Relaxed structures from a DFT study of these cases:
- (cyclopentadienyl)tris(dimethylamido)hafnium adsorbed on a full inhibitor layer of N,N-dimethylaniline (bound by PhNMe2 → C8H10N* + ½ H2; 1.9 per nm²) on bare Ru(0001)
- the reaction HfCp(NMe2)3 → C11H22HfN3* + H* (by C-H scission; HfCp(NMe2)3 = (cyclopentadienyl)tris(dimethylamido)hafnium) at a full inhibitor layer of N,N-dimethylaniline (bound by PhNMe2 → C8H10N* + ½ H2; 1.9 per nm²) on bare Ru(0001)
- the reaction HfCp(NMe2)3 → Hf(C5H5)(NMe2)2* + NMe2* (HfCp(NMe2)3 = (cyclopentadienyl)tris(dimethylamido)hafnium) at a full inhibitor layer of N,N-dimethylaniline (bound by PhNMe2 → C8H10N* + ½ H2; 1.9 per nm²) on bare Ru(0001)
- the reaction [C8H10N]* + HfCp(NMe2)3 → NMe2* + [C8H10N]Hf(C5H5)(NMe2)2* (HfCp(NMe2)3 = (cyclopentadienyl)tris(dimethylamido)hafnium) at a full inhibitor layer of N,N-dimethylaniline (bound by PhNMe2 → C8H10N* + ½ H2; 1.9 per nm²) on bare Ru(0001)
- (cyclopentadienyl)tris(dimethylamido)hafnium adsorbed on a full inhibitor layer of N,N-dimethylaniline (bound by PhNMe2 → C8H10N* + ½ H2; 1.9 per nm²), less one molecule per cell, on bare Ru(0001)
- the reaction HfCp(NMe2)3 → C11H22HfN3* + H* (by C-H scission; HfCp(NMe2)3 = (cyclopentadienyl)tris(dimethylamido)hafnium) at a full inhibitor layer of N,N-dimethylaniline (bound by PhNMe2 → C8H10N* + ½ H2; 1.9 per nm²), less one molecule per cell, on bare Ru(0001)

They can include metastable forms and reference structures, such as a clean host or a free molecule. Learned potentials proposed many of the starting structures, and made any amorphous part.

A slab (C35H53HfN6Ru100), relaxed in r2SCAN+rVV10 with the first 50 atoms held:
195
Lattice="13.485 0 0 -6.7425 11.6784 0 0 0 30" pbc="T T F"
Ru 0 1.557 6
Ru 2.697 1.557 6
Ru 5.394 1.557 6
Ru 8.091 1.557 6
Ru 10.788 1.557 6
Ru -1.349 3.893 6
Ru 1.348 3.893 6
Ru 4.045 3.893 6
Ru 6.742 3.893 6
Ru 9.439 3.893 6
Ru -2.697 6.229 6
Ru 0 6.229 6
Ru 2.697 6.229 6
Ru 5.394 6.229 6
Ru 8.091 6.229 6
Ru -4.046 8.564 6
Ru -1.349 8.564 6
Ru 1.348 8.564 6
Ru 4.045 8.564 6
Ru 6.742 8.564 6
Ru -5.394 10.9 6
Ru -2.697 10.9 6
Ru 0 10.9 6
Ru 2.697 10.9 6
Ru 5.394 10.9 6
Ru 1.348 0.779 8.126
Ru 4.045 0.779 8.126
Ru 6.742 0.779 8.126
Ru 9.439 0.779 8.126
Ru 12.136 0.779 8.126
Ru 0 3.114 8.126
Ru 2.697 3.114 8.126
Ru 5.394 3.114 8.126
Ru 8.091 3.114 8.126
Ru 10.788 3.114 8.126
Ru -1.349 5.45 8.126
Ru 1.348 5.45 8.126
Ru 4.045 5.45 8.126
Ru 6.742 5.45 8.126
Ru 9.439 5.45 8.126
Ru -2.697 7.786 8.126
Ru 0 7.786 8.126
Ru 2.697 7.786 8.126
Ru 5.394 7.786 8.126
Ru 8.091 7.786 8.126
Ru -4.046 10.121 8.126
Ru -1.349 10.121 8.126
Ru 1.348 10.121 8.126
Ru 4.045 10.121 8.126
Ru 6.742 10.121 8.126
Ru 8.093 1.537 10.228
Ru -0.003 1.559 10.224
Ru 2.708 1.573 10.236
Ru 5.403 1.567 10.24
Ru 10.788 1.558 10.243
Ru 1.338 3.901 10.246
Ru 6.743 3.906 10.246
Ru 9.436 3.875 10.22
Ru -2.67 6.243 10.231
Ru 5.402 6.233 10.222
Ru 8.068 6.235 10.234
Ru -1.338 8.568 10.24
Ru 1.345 8.57 10.247
Ru 4.05 8.556 10.246
Ru -0.003 10.897 10.244
Ru -1.358 3.886 10.256
Ru 4.047 3.889 10.262
Ru 0.012 6.23 10.255
Ru 2.696 6.227 10.251
Ru 6.746 8.547 10.289
Ru -4.042 8.563 10.252
Ru -5.387 10.896 10.261
Ru -2.702 10.894 10.262
Ru 2.698 10.888 10.259
Ru 5.401 10.9 10.251
Ru 1.319 0.779 12.296
Ru 4.09 0.775 12.324
Ru 6.727 0.788 12.263
Ru 9.437 0.779 12.272
Ru 12.11 0.795 12.28
Ru 5.401 3.129 12.281
Ru 8.067 3.05 12.344
Ru 10.743 3.108 12.343
Ru 1.36 5.447 12.289
Ru 9.488 5.442 12.262
Ru -1.351 5.477 12.272
Ru 4.105 5.457 12.274
Ru -2.714 7.796 12.332
Ru 2.72 7.753 12.307
Ru -1.325 10.142 12.274
Ru 4.095 10.137 12.301
Ru 6.777 10.111 12.284
Ru -0.052 3.128 12.384
Ru 2.726 3.187 12.378
Ru 6.742 5.427 12.359
Ru 0.011 7.755 12.413
Ru 5.397 7.82 12.385
Ru 8.139 7.768 12.375
Ru -4.028 10.181 12.355
Ru 1.323 10.179 12.407
C 8.874 5.702 14.336
C 1.086 1.015 14.434
C 2.446 1.451 14.379
C 0.035 2.03 14.424
C 10.106 3.474 14.42
C 1.738 3.816 14.431
C 10.082 4.936 14.371
C 7.561 5.05 14.37
C -3.241 7.699 14.392
C 5.229 8.657 14.365
C 2.807 9.198 14.413
N 4.149 9.679 14.439
C -3.547 10.788 14.362
N 3.543 0.538 14.457
C 2.779 2.848 14.49
C 8.794 2.839 14.469
C 0.343 3.424 14.49
C 7.591 3.591 14.453
N 8.878 7.149 14.475
C 1.126 7.373 14.487
C 2.521 7.793 14.456
C 0.064 8.312 14.537
C 0.388 9.718 14.471
C 1.743 10.17 14.513
H 6.145 9.193 14.64
H -2.474 5.42 14.655
H -2.634 10.272 14.664
H -0.947 1.71 14.764
H 8.742 1.81 14.816
H 6.676 3.1 14.768
H 2.013 4.807 14.774
H -0.37 10.416 14.805
H 0.858 0.047 14.864
H 3.728 3.151 14.904
H -0.369 4.111 14.936
H 0.916 6.377 14.855
H 3.261 7.121 14.868
H -3.286 8.673 14.855
H 1.952 11.155 14.903
H 6.801 5.527 14.985
H -2.56 7.101 15.011
H -0.878 8.025 14.981
H 10.873 3.042 15.065
H 5.082 7.879 15.128
H -4.327 10.529 15.095
H 3.841 11.677 15.067
H 5.467 11.051 15.271
H 4.908 1.824 15.447
C 4.412 10.797 15.362
H 5.313 0.117 15.474
C 4.493 0.826 15.543
H 4.877 5.595 15.589
H 8.15 8.72 15.636
H 7.157 7.263 15.717
C 8.178 7.632 15.677
H 4.187 10.518 16.395
H 3.997 0.726 16.517
C 4.538 5.049 16.461
H 8.715 7.316 16.579
H 6.141 3.535 16.782
H 2.615 6.062 16.956
C 5.192 3.955 17.074
H 7.875 4.656 17.123
H 6.043 9.21 17.12
C 3.336 5.285 17.171
H 3.429 8.693 17.354
H 9.127 5.536 17.993
C 4.389 3.504 18.147
C 8.23 4.912 18.121
C 6.108 8.815 18.144
C 3.242 4.327 18.208
H 7.09 8.355 18.263
N 5.069 7.85 18.426
C 3.744 8.438 18.378
H 8.561 3.987 18.621
H 4.627 2.685 18.81
Hf 5.194 5.852 18.782
H 2.998 7.749 18.787
H 6.044 9.676 18.828
H 2.443 4.253 18.931
N 7.221 5.609 18.89
H 3.695 9.357 18.981
H 8.634 6.848 19.861
C 7.816 6.153 20.103
H 8.235 5.363 20.744
N 4.5 5.807 20.717
H 7.081 6.703 20.696
H 4.056 3.751 20.853
H 4.804 7.865 21.031
C 4.026 4.656 21.458
C 4.482 6.977 21.576
H 2.991 4.796 21.808
H 3.473 7.167 21.974
H 4.642 4.475 22.352
H 5.145 6.848 22.446

A slab (C35H53HfN6Ru100), relaxed in r2SCAN+rVV10 with the first 50 atoms held:
195
Lattice="13.485 0 0 -6.7425 11.6784 0 0 0 30" pbc="T T F"
Ru 0 1.557 6
Ru 2.697 1.557 6
Ru 5.394 1.557 6
Ru 8.091 1.557 6
Ru 10.788 1.557 6
Ru -1.349 3.893 6
Ru 1.348 3.893 6
Ru 4.045 3.893 6
Ru 6.742 3.893 6
Ru 9.439 3.893 6
Ru -2.697 6.229 6
Ru 0 6.229 6
Ru 2.697 6.229 6
Ru 5.394 6.229 6
Ru 8.091 6.229 6
Ru -4.046 8.564 6
Ru -1.349 8.564 6
Ru 1.348 8.564 6
Ru 4.045 8.564 6
Ru 6.742 8.564 6
Ru -5.394 10.9 6
Ru -2.697 10.9 6
Ru 0 10.9 6
Ru 2.697 10.9 6
Ru 5.394 10.9 6
Ru 1.348 0.779 8.126
Ru 4.045 0.779 8.126
Ru 6.742 0.779 8.126
Ru 9.439 0.779 8.126
Ru 12.136 0.779 8.126
Ru 0 3.114 8.126
Ru 2.697 3.114 8.126
Ru 5.394 3.114 8.126
Ru 8.091 3.114 8.126
Ru 10.788 3.114 8.126
Ru -1.349 5.45 8.126
Ru 1.348 5.45 8.126
Ru 4.045 5.45 8.126
Ru 6.742 5.45 8.126
Ru 9.439 5.45 8.126
Ru -2.697 7.786 8.126
Ru 0 7.786 8.126
Ru 2.697 7.786 8.126
Ru 5.394 7.786 8.126
Ru 8.091 7.786 8.126
Ru -4.046 10.121 8.126
Ru -1.349 10.121 8.126
Ru 1.348 10.121 8.126
Ru 4.045 10.121 8.126
Ru 6.742 10.121 8.126
Ru 8.093 1.537 10.228
Ru -0.003 1.558 10.225
Ru 2.708 1.572 10.236
Ru 5.403 1.567 10.24
Ru 10.789 1.557 10.243
Ru 1.338 3.901 10.246
Ru 6.743 3.905 10.246
Ru 9.436 3.874 10.22
Ru -2.67 6.243 10.231
Ru 5.402 6.233 10.222
Ru 8.068 6.235 10.234
Ru -1.337 8.568 10.24
Ru 1.345 8.57 10.247
Ru 4.05 8.556 10.246
Ru -0.003 10.897 10.244
Ru -1.357 3.887 10.256
Ru 4.047 3.889 10.262
Ru 0.013 6.23 10.256
Ru 2.696 6.227 10.25
Ru 6.746 8.547 10.289
Ru -4.041 8.563 10.252
Ru -5.387 10.896 10.261
Ru -2.702 10.894 10.262
Ru 2.698 10.888 10.259
Ru 5.401 10.9 10.251
Ru 1.319 0.779 12.297
Ru 4.091 0.774 12.324
Ru 6.727 0.788 12.263
Ru 9.438 0.779 12.272
Ru 12.111 0.795 12.281
Ru 8.067 3.05 12.346
Ru 5.401 3.129 12.281
Ru 10.743 3.109 12.343
Ru 1.362 5.447 12.29
Ru 9.488 5.442 12.261
Ru -1.351 5.477 12.272
Ru 4.105 5.457 12.274
Ru -2.714 7.796 12.332
Ru 2.719 7.753 12.307
Ru -1.325 10.142 12.274
Ru 4.096 10.136 12.302
Ru 6.777 10.111 12.283
Ru -0.052 3.128 12.384
Ru 2.725 3.186 12.376
Ru 6.742 5.427 12.359
Ru 0.012 7.756 12.412
Ru 5.398 7.819 12.385
Ru 8.139 7.769 12.375
Ru -4.028 10.181 12.355
Ru 1.323 10.179 12.407
C 8.875 5.702 14.334
C 1.081 1.016 14.434
C 2.441 1.451 14.378
C 0.031 2.031 14.425
C 10.107 3.473 14.421
C 1.735 3.816 14.43
C 10.084 4.936 14.369
C 7.563 5.05 14.369
C -3.239 7.699 14.391
C 5.227 8.649 14.367
C 2.808 9.197 14.415
N 4.151 9.674 14.439
C -3.553 10.787 14.363
N 3.538 0.538 14.457
C 2.775 2.848 14.488
C 8.794 2.839 14.47
C 0.34 3.425 14.49
C 7.592 3.592 14.454
N 8.88 7.149 14.475
C 1.121 7.377 14.488
C 2.517 7.793 14.456
C 0.063 8.319 14.538
C 0.39 9.724 14.471
C 1.747 10.172 14.513
H 6.144 9.179 14.647
H -2.472 5.418 14.654
H -2.64 10.272 14.667
H -0.951 1.712 14.765
H 8.742 1.811 14.82
H 6.677 3.103 14.775
H 2.01 4.809 14.77
H -0.365 10.426 14.803
H 0.853 0.048 14.865
H 3.724 3.151 14.903
H -0.372 4.113 14.936
H 0.908 6.382 14.86
H 3.258 7.117 14.863
H -3.284 8.673 14.855
H 1.96 11.157 14.901
H 6.804 5.53 14.982
H -2.558 7.101 15.01
H -0.88 8.036 14.982
H 10.873 3.042 15.068
H 5.072 7.869 15.128
H -4.334 10.529 15.094
H 3.847 11.673 15.068
H 5.473 11.043 15.269
H 4.914 1.819 15.435
C 4.418 10.791 15.361
H 5.297 0.107 15.488
C 4.486 0.827 15.544
H 4.904 5.578 15.591
H 8.156 8.717 15.643
H 7.161 7.261 15.721
C 8.183 7.629 15.68
H 4.194 10.512 16.395
H 3.985 0.746 16.516
C 4.534 5.055 16.464
H 8.721 7.309 16.58
H 6.067 3.475 16.815
H 2.654 6.156 16.934
C 5.133 3.937 17.092
H 7.829 4.595 17.058
H 6.046 9.219 17.14
C 3.335 5.348 17.16
H 3.436 8.751 17.445
H 9.112 5.459 17.896
C 8.205 4.854 18.046
C 4.3 3.531 18.16
C 3.19 4.405 18.204
H 7.111 8.331 18.239
C 6.134 8.809 18.157
N 5.088 7.858 18.458
C 3.774 8.472 18.456
H 8.525 3.929 18.551
H 4.494 2.708 18.831
N 7.223 5.58 18.823
Hf 5.197 5.85 18.775
H 2.382 4.374 18.919
H 3.025 7.792 18.875
H 6.107 9.662 18.853
H 3.76 9.383 19.074
H 8.671 6.809 19.755
C 7.848 6.128 20.019
H 7.132 6.697 20.619
H 8.265 5.34 20.662
N 4.529 5.778 20.721
H 3.933 3.759 20.835
H 4.957 7.812 21.062
C 3.994 4.651 21.457
C 4.599 6.933 21.6
H 2.986 4.864 21.845
H 3.611 7.171 22.024
H 4.623 4.404 22.326
H 5.274 6.753 22.451

A slab (C35H53HfN6Ru100), relaxed in r2SCAN+rVV10 with the first 50 atoms held:
195
Lattice="13.485 0 0 -6.7425 11.6784 0 0 0 30" pbc="T T F"
Ru 0 1.557 6
Ru 2.697 1.557 6
Ru 5.394 1.557 6
Ru 8.091 1.557 6
Ru 10.788 1.557 6
Ru -1.349 3.893 6
Ru 1.348 3.893 6
Ru 4.045 3.893 6
Ru 6.742 3.893 6
Ru 9.439 3.893 6
Ru -2.697 6.229 6
Ru 0 6.229 6
Ru 2.697 6.229 6
Ru 5.394 6.229 6
Ru 8.091 6.229 6
Ru -4.046 8.564 6
Ru -1.349 8.564 6
Ru 1.348 8.564 6
Ru 4.045 8.564 6
Ru 6.742 8.564 6
Ru -5.394 10.9 6
Ru -2.697 10.9 6
Ru 0 10.9 6
Ru 2.697 10.9 6
Ru 5.394 10.9 6
Ru 1.348 0.779 8.126
Ru 4.045 0.779 8.126
Ru 6.742 0.779 8.126
Ru 9.439 0.779 8.126
Ru 12.136 0.779 8.126
Ru 0 3.114 8.126
Ru 2.697 3.114 8.126
Ru 5.394 3.114 8.126
Ru 8.091 3.114 8.126
Ru 10.788 3.114 8.126
Ru -1.349 5.45 8.126
Ru 1.348 5.45 8.126
Ru 4.045 5.45 8.126
Ru 6.742 5.45 8.126
Ru 9.439 5.45 8.126
Ru -2.697 7.786 8.126
Ru 0 7.786 8.126
Ru 2.697 7.786 8.126
Ru 5.394 7.786 8.126
Ru 8.091 7.786 8.126
Ru -4.046 10.121 8.126
Ru -1.349 10.121 8.126
Ru 1.348 10.121 8.126
Ru 4.045 10.121 8.126
Ru 6.742 10.121 8.126
Ru 8.093 1.538 10.233
Ru -0.005 1.554 10.221
Ru 2.707 1.569 10.232
Ru 5.405 1.563 10.237
Ru 10.788 1.554 10.245
Ru 1.337 3.902 10.241
Ru 9.432 3.874 10.219
Ru -2.672 6.244 10.232
Ru 2.688 6.234 10.238
Ru 5.403 6.228 10.228
Ru 8.071 6.231 10.236
Ru -1.337 8.57 10.238
Ru 4.05 8.56 10.241
Ru -0.002 10.9 10.244
Ru -1.359 3.888 10.252
Ru 4.044 3.889 10.259
Ru 6.745 3.902 10.256
Ru 0.011 6.231 10.251
Ru 6.753 8.548 10.282
Ru -4.041 8.564 10.254
Ru 1.344 8.572 10.25
Ru -5.384 10.896 10.258
Ru -2.701 10.893 10.262
Ru 2.703 10.889 10.265
Ru 5.401 10.899 10.254
Ru 1.32 0.775 12.295
Ru 4.091 0.779 12.32
Ru 6.729 0.794 12.266
Ru 9.443 0.778 12.278
Ru 12.11 0.788 12.286
Ru 5.392 3.11 12.288
Ru 10.751 3.115 12.331
Ru 9.487 5.448 12.264
Ru -1.354 5.477 12.271
Ru 1.362 5.451 12.281
Ru 4.074 5.458 12.283
Ru -2.71 7.802 12.329
Ru 2.721 7.756 12.303
Ru -1.322 10.145 12.272
Ru 4.109 10.13 12.32
Ru 6.782 10.111 12.28
Ru 8.075 3.046 12.369
Ru -0.05 3.126 12.363
Ru 2.71 3.169 12.362
Ru 6.769 5.436 12.391
Ru 0.017 7.751 12.427
Ru 5.408 7.818 12.352
Ru 8.138 7.776 12.377
Ru -4.025 10.185 12.361
Ru 1.326 10.178 12.407
H 5.295 4.686 13.382
C 8.942 5.702 14.346
C 1.087 1.007 14.437
C 2.439 1.466 14.387
C 0.017 1.999 14.403
C 10.203 3.489 14.414
C 1.686 3.82 14.408
C 7.646 5.029 14.399
C 10.163 4.951 14.355
C -3.209 7.717 14.395
C 2.481 7.744 14.449
C 5.216 8.515 14.359
C 2.818 9.135 14.414
C -3.523 10.811 14.364
N 3.548 0.568 14.463
C 8.901 2.838 14.486
C 2.744 2.871 14.484
C 0.299 3.4 14.463
C 7.692 3.572 14.501
N 8.92 7.149 14.497
C 1.067 7.376 14.476
C 0.043 8.359 14.535
N 4.178 9.572 14.46
C 0.419 9.754 14.477
C 1.791 10.149 14.505
H -2.393 5.449 14.616
H 12.519 1.659 14.724
H 1.936 4.832 14.717
H 6.141 8.977 14.712
H -2.599 10.308 14.66
H 8.873 1.807 14.828
H 3.709 3.196 14.841
H -0.308 10.48 14.819
H 0.871 0.032 14.856
H 6.792 3.078 14.852
H -0.434 4.082 14.88
H 0.827 6.396 14.872
H 3.187 7.033 14.864
H -3.261 8.695 14.851
H 2.042 11.132 14.877
H 10.985 3.067 15.048
H 6.873 5.505 15
H -2.516 7.13 15.013
H 4.99 7.663 15.014
H -0.907 8.109 14.985
H -4.294 10.539 15.104
H 5.528 10.899 15.307
H 3.875 11.487 15.32
H 5.353 0.202 15.436
C 4.498 0.863 15.545
H 4.866 1.883 15.481
C 4.492 10.601 15.46
H 7.212 7.242 15.748
C 8.24 7.593 15.724
H 8.234 8.682 15.733
H 5.034 5.317 16.318
H 4.022 0.696 16.521
H 3.26 4.749 16.54
H -0.71 5.647 16.467
H 4.366 10.204 16.476
H 8.779 7.223 16.608
C 4.064 5.428 16.796
H 0.587 3.596 16.94
H 1.675 8.025 16.976
H 5.171 7.884 17.076
C -0.54 5.941 17.513
H 0.457 9.195 17.483
H 2.176 9.643 17.465
H -0.557 7.03 17.557
N 3.843 6.376 17.706
C 1.472 8.831 17.695
C 0.723 3.962 17.964
N 0.717 5.415 18.012
C 4.947 7.289 17.968
H -1.393 5.56 18.095
H 5.857 6.741 18.246
H 1.674 3.558 18.324
H -0.083 3.533 18.579
H 4.688 7.972 18.78
Hf 2.157 6.432 19.022
N 1.611 8.373 19.072
H 0.329 9.835 19.877
H 2.038 10.281 19.856
C 1.346 9.439 20.005
H 3.231 3.722 20.158
C 2.941 4.67 20.588
H 4.856 5.808 20.569
C 3.803 5.776 20.802
H 0.764 4.408 20.982
C 1.645 5.03 21.028
H 1.447 9.094 21.033
C 3.039 6.818 21.369
C 1.702 6.362 21.499
H 3.403 7.8 21.631
H 0.869 6.929 21.885

A slab (C35H53HfN6Ru100), relaxed in r2SCAN+rVV10 with the first 50 atoms held:
195
Lattice="13.485 0 0 -6.7425 11.6784 0 0 0 30" pbc="T T F"
Ru 0 1.557 6
Ru 2.697 1.557 6
Ru 5.394 1.557 6
Ru 8.091 1.557 6
Ru 10.788 1.557 6
Ru -1.349 3.893 6
Ru 1.348 3.893 6
Ru 4.045 3.893 6
Ru 6.742 3.893 6
Ru 9.439 3.893 6
Ru -2.697 6.229 6
Ru 0 6.229 6
Ru 2.697 6.229 6
Ru 5.394 6.229 6
Ru 8.091 6.229 6
Ru -4.046 8.564 6
Ru -1.349 8.564 6
Ru 1.348 8.564 6
Ru 4.045 8.564 6
Ru 6.742 8.564 6
Ru -5.394 10.9 6
Ru -2.697 10.9 6
Ru 0 10.9 6
Ru 2.697 10.9 6
Ru 5.394 10.9 6
Ru 1.348 0.779 8.126
Ru 4.045 0.779 8.126
Ru 6.742 0.779 8.126
Ru 9.439 0.779 8.126
Ru 12.136 0.779 8.126
Ru 0 3.114 8.126
Ru 2.697 3.114 8.126
Ru 5.394 3.114 8.126
Ru 8.091 3.114 8.126
Ru 10.788 3.114 8.126
Ru -1.349 5.45 8.126
Ru 1.348 5.45 8.126
Ru 4.045 5.45 8.126
Ru 6.742 5.45 8.126
Ru 9.439 5.45 8.126
Ru -2.697 7.786 8.126
Ru 0 7.786 8.126
Ru 2.697 7.786 8.126
Ru 5.394 7.786 8.126
Ru 8.091 7.786 8.126
Ru -4.046 10.121 8.126
Ru -1.349 10.121 8.126
Ru 1.348 10.121 8.126
Ru 4.045 10.121 8.126
Ru 6.742 10.121 8.126
Ru 8.093 1.539 10.229
Ru -0.003 1.558 10.223
Ru 2.706 1.569 10.234
Ru 5.403 1.566 10.241
Ru 10.789 1.555 10.242
Ru 1.339 3.901 10.238
Ru 6.746 3.904 10.243
Ru 9.435 3.875 10.217
Ru -2.671 6.244 10.232
Ru 2.694 6.23 10.246
Ru 5.401 6.228 10.229
Ru 8.072 6.235 10.233
Ru -1.338 8.569 10.24
Ru 1.343 8.57 10.246
Ru 4.051 8.561 10.245
Ru -0.003 10.896 10.243
Ru -1.358 3.888 10.252
Ru 4.047 3.887 10.253
Ru 0.011 6.229 10.252
Ru -4.04 8.565 10.254
Ru 6.752 8.551 10.285
Ru -5.387 10.897 10.259
Ru -2.702 10.894 10.264
Ru 2.7 10.888 10.262
Ru 5.402 10.9 10.251
Ru 1.319 0.781 12.297
Ru 4.092 0.778 12.325
Ru 6.728 0.789 12.262
Ru 9.437 0.781 12.273
Ru 12.113 0.791 12.281
Ru 5.402 3.119 12.275
Ru 10.749 3.111 12.334
Ru 1.367 5.448 12.283
Ru 4.064 5.439 12.29
Ru 9.485 5.442 12.261
Ru -1.354 5.478 12.271
Ru -2.713 7.798 12.336
Ru 2.709 7.763 12.299
Ru -1.324 10.14 12.275
Ru 4.095 10.145 12.31
Ru 6.777 10.113 12.283
Ru 8.066 3.047 12.353
Ru -0.051 3.128 12.365
Ru 2.731 3.185 12.37
Ru 6.775 5.409 12.384
Ru 0.011 7.748 12.42
Ru 5.399 7.847 12.399
Ru 8.145 7.778 12.372
Ru -4.028 10.188 12.36
Ru 1.323 10.182 12.403
H 5.385 6.237 13.317
C 8.892 5.695 14.342
C 1.09 1.036 14.437
C 2.449 1.476 14.386
C 0.035 2.045 14.415
C 10.148 3.479 14.41
C 1.732 3.843 14.403
C 10.11 4.942 14.361
C 7.588 5.027 14.402
C -3.241 7.705 14.399
C 2.488 7.79 14.447
C 5.202 8.641 14.377
C 2.787 9.192 14.413
C -3.545 10.809 14.368
N 3.545 0.562 14.467
C 8.842 2.831 14.467
C 2.777 2.877 14.486
C 0.339 3.441 14.458
C 7.632 3.569 14.484
N 8.883 7.143 14.483
C 1.087 7.386 14.486
C 0.036 8.336 14.535
C 0.372 9.739 14.463
N 4.135 9.666 14.455
C 1.733 10.176 14.505
H -2.447 5.436 14.63
H 1.996 4.848 14.721
H 6.117 9.144 14.703
H -2.632 10.293 14.674
H -0.948 1.725 14.75
H 8.808 1.8 14.811
H 6.732 3.074 14.837
H -0.379 10.447 14.794
H 0.862 0.066 14.862
H 3.741 3.189 14.86
H -0.386 4.134 14.871
H 0.874 6.399 14.877
H 3.216 7.099 14.859
H -3.296 8.683 14.854
H 1.95 11.163 14.889
H 6.831 5.488 15.032
H -2.557 7.116 15.024
H -0.911 8.06 14.977
H 10.923 3.054 15.052
H 5.006 7.816 15.076
H -4.327 10.551 15.1
H 5.45 11.039 15.286
H 3.788 11.601 15.252
C 4.415 10.729 15.43
H 5.336 0.167 15.458
H 4.879 1.857 15.491
C 4.492 0.844 15.556
H 7.14 7.277 15.679
C 8.176 7.605 15.688
H 8.193 8.694 15.693
H 5.087 5.383 16.408
H -0.703 5.625 16.443
H 4.006 0.69 16.529
H 4.277 10.36 16.455
H 3.31 4.802 16.552
H 8.679 7.227 16.59
C 4.09 5.502 16.824
H 0.65 3.592 16.92
H 1.625 8.039 16.977
H 5.128 7.992 17.096
C -0.554 5.902 17.497
H 0.358 9.165 17.459
H 2.06 9.674 17.471
H -0.61 6.989 17.562
N 3.821 6.46 17.711
C 1.381 8.838 17.691
C 0.767 3.959 17.946
N 0.716 5.411 17.999
C 4.896 7.401 17.99
H -1.398 5.48 18.062
H 1.727 3.584 18.313
H 5.812 6.881 18.298
H -0.031 3.504 18.553
H 4.599 8.09 18.785
Hf 2.124 6.466 19.013
N 1.511 8.385 19.069
H 0.15 9.784 19.854
H 1.837 10.307 19.868
C 1.181 9.434 20
H 3.299 3.802 20.157
C 2.96 4.734 20.586
H 4.822 5.958 20.602
C 3.767 5.876 20.818
H 0.792 4.37 20.948
C 1.642 5.032 21.007
H 1.278 9.089 21.028
C 2.948 6.879 21.379
C 1.632 6.362 21.486
H 3.264 7.874 21.653
H 0.769 6.888 21.866
